Relaxed surfaces of Bi10Ge4O23 (P1)

Miller indices refer to the conventional cell with roughly a = 18.7 Å, b = 5.5 Å, c = 5.4 Å, alpha = 90.0°, beta = 90.0°, gamma = 98.5°. A slab's termination, or an adsorbate's site, needn't be the most stable one. Unless it was free, the lattice is the bulk crystal's, which may come from another functional.

A (100) slab (Bi10Ge4O23), relaxed in r2SCAN with the first 18 atoms held:
37
Lattice="5.4724 0 0 0.0342 5.5198 0 0 0 32.5317" pbc="T T F"
O 4.557 3.902 11.973
O 1.917 1.973 12.068
O 5.373 0.587 13.528
Ge 4.352 4.647 13.522
Ge 1.596 1.168 13.56
O 2.663 5.221 13.62
O 4.659 3.789 14.994
O 1.852 1.983 15.067
Bi 4.049 1.694 16.188
Bi 1.329 4.093 16.158
O 0.121 2.808 17.413
O 2.848 2.991 17.432
O 0.095 0.053 17.488
O 2.827 0.234 17.49
Bi 1.307 1.364 18.702
Bi 4.068 4.482 18.755
O 4.537 1.088 19.82
O 1.93 4.736 19.931
O 4.79 1.064 7.285
Bi 4.181 4.8 8.215
Bi 1.166 1.574 8.263
O 2.847 0.324 9.52
O 0.298 5.491 9.454
O 0.169 2.84 9.643
O 2.859 3.106 9.682
Bi 3.992 1.844 10.925
Bi 1.436 4.207 10.854
Ge 4.405 1.799 21.403
Ge 1.691 3.934 21.45
O 0.061 3.201 21.53
O 2.788 2.516 21.612
O 4.799 0.667 22.656
O 2.048 4.992 22.776
Bi 1.361 1.141 24.103
Bi 4.145 4.668 24.153
O 3.143 0.684 25.06
O 0.42 5.207 25.132
